Relaxed structures from a DFT study of these cases:
- solid Ru(C5Me5)(C6H5BN) (C6H5BN has SMILES N#CB1C=CC=C[CH-]1); molecular crystal, 4 formula units per primitive cell
- gaseous Ru(C5Me5)(C6H5BN) (C6H5BN has SMILES N#CB1C=CC=C[CH-]1); 4 formula units per primitive cell

They can include metastable forms, forms that only their symmetry keeps from distorting, and reference structures, such as a clean host or a free molecule. Many lattices were held, and may come from another functional.

The crystal (RuBC16H20N), relaxed in rev-vdW-DF2 with the lattice free:
{"group": "P2_1/c", "cell": {"a": 7.276, "b": 11.529, "c": 17.28, "beta": 93.93}, "sites": [["B", "4e", 0.1105, 0.2375, 0.7937], ["C", "4e", 0.0491, 0.1173, 0.8177], ["C", "4e", 0.0674, 0.0835, 0.897], ["C", "4e", 0.0867, 0.2207, 0.2087], ["C", "4e", 0.1398, 0.1615, 0.9555], ["C", "4e", 0.1805, 0.1824, 0.3593], ["C", "4e", 0.1942, 0.2235, 0.4369], ["C", "4e", 0.2442, 0.5913, 0.9687], ["C", "4e", 0.2643, 0.0114, 0.6414], ["C", "4e", 0.2877, 0.6581, 0.0419], ["C", "4e", 0.2962, 0.6122, 0.1198], ["C", "4e", 0.3409, 0.7215, 0.5462], ["C", "4e", 0.3542, 0.7045, 0.1725], ["C", "4e", 0.3608, 0.6439, 0.478], ["C", "4e", 0.3803, 0.6923, 0.6269], ["C", "4e", 0.3906, 0.6938, 0.2585], ["C", "4e", 0.4418, 0.5766, 0.6578], ["H", "4e", 0.016, 0.5011, 0.4144], ["H", "4e", 0.0238, 0.5561, 0.7222], ["H", "4e", 0.1406, 0.1373, 0.0166], ["H", "4e", 0.1451, 0.5211, 0.9773], ["H", "4e", 0.1572, 0.0528, 0.6027], ["H", "4e", 0.1852, 0.6478, 0.922], ["H", "4e", 0.211, 0.0904, 0.3504], ["H", "4e", 0.2223, 0.0191, 0.7011], ["H", "4e", 0.2383, 0.1663, 0.4853], ["H", "4e", 0.2532, 0.6609, 0.4315], ["H", "4e", 0.3013, 0.6282, 0.2829], ["H", "4e", 0.3528, 0.5519, 0.4942], ["H", "4e", 0.3661, 0.7234, 0.7879], ["H", "4e", 0.3702, 0.5506, 0.9485], ["H", "4e", 0.3806, 0.5053, 0.6223], ["H", "4e", 0.3917, 0.0631, 0.6381], ["H", "4e", 0.4018, 0.5639, 0.7175], ["H", "4e", 0.4069, 0.069, 0.8413], ["H", "4e", 0.4646, 0.169, 0.2267], ["H", "4e", 0.4961, 0.658, 0.454], ["N", "4e", 0.0732, 0.1907, 0.144], ["Ru", "4e", 0.0947, 0.7455, 0.6108]]}

A free molecule (1 B, 16 C, 20 H, 1 N and 1 Ru atoms), relaxed in rev-vdW-DF2:
39
pbc="F F F"
H -3.204 -1.268 0.117
H -2.579 -2.794 -0.548
H -2.639 -1.339 -1.566
H -1.14 -0.506 3.274
H -1.546 -2.19 2.876
H -2.544 -0.862 2.244
H 0.921 -0.912 -2.916
H 0.39 -2.587 -2.619
H -0.811 -1.306 -2.898
H 2.517 -0.012 2.212
H 1.097 -0.164 3.268
H 2.04 -1.606 2.835
H 3.27 -0.253 0.091
H 2.73 -0.445 -1.59
H 3.13 -1.88 -0.614
H 2.113 2.581 0.114
H -1.51 1.666 -2.471
H 0.565 2.756 2.03
H -2.884 1.881 -0.431
H -1.872 2.412 1.765
N 2.121 1.715 -3.589
C 1.419 1.976 -2.693
B 0.491 2.254 -1.49
C -2.44 -1.698 -0.546
C -1.511 -1.162 2.473
C 0.155 -1.526 -2.421
C 1.652 -0.646 2.451
C 2.666 -0.878 -0.582
C 1.039 2.536 -0.098
C -1.012 2.017 -1.561
C 0.168 2.613 1.02
C -1.814 2.111 -0.394
C -1.237 2.408 0.877
C -1.058 -1.34 -0.1
C -0.639 -1.097 1.26
C 0.111 -1.269 -0.949
C 0.786 -0.866 1.251
C 1.249 -0.976 -0.114
Ru -0.191 0.658 0.033
